Relaxed point defects in PrMg2 (Fd-3m)

Each is one defect in a periodic cell, named by the atoms that it adds and removes. Nearby atoms may have rearranged, and its site needn't be the most stable one. Unless it was free, the lattice is the bulk crystal's, which may come from another functional.

One interstitial H atom (HMg8Pr4), relaxed in PBE with the lattice free:
13
Lattice="4.376 -4.376 0 8.7714 0.0194 -0.0698 8.6824 -8.8216 8.7076" pbc="T T T"
Pr 5.51 -3.272 1.101
Mg 10.966 -4.411 2.119
Mg 8.748 -2.193 2.119
H 14.741 -7.17 3.218
Pr 7.573 -5.585 3.175
Mg 10.915 -6.62 4.323
Mg 13.109 -4.426 4.308
Pr 14.134 -7.777 5.349
Mg 10.891 -8.838 6.501
Mg 8.697 -6.644 6.501
Pr 16.405 -9.882 7.6
Mg 19.641 -11.022 8.591
Mg 13.071 -8.839 8.671
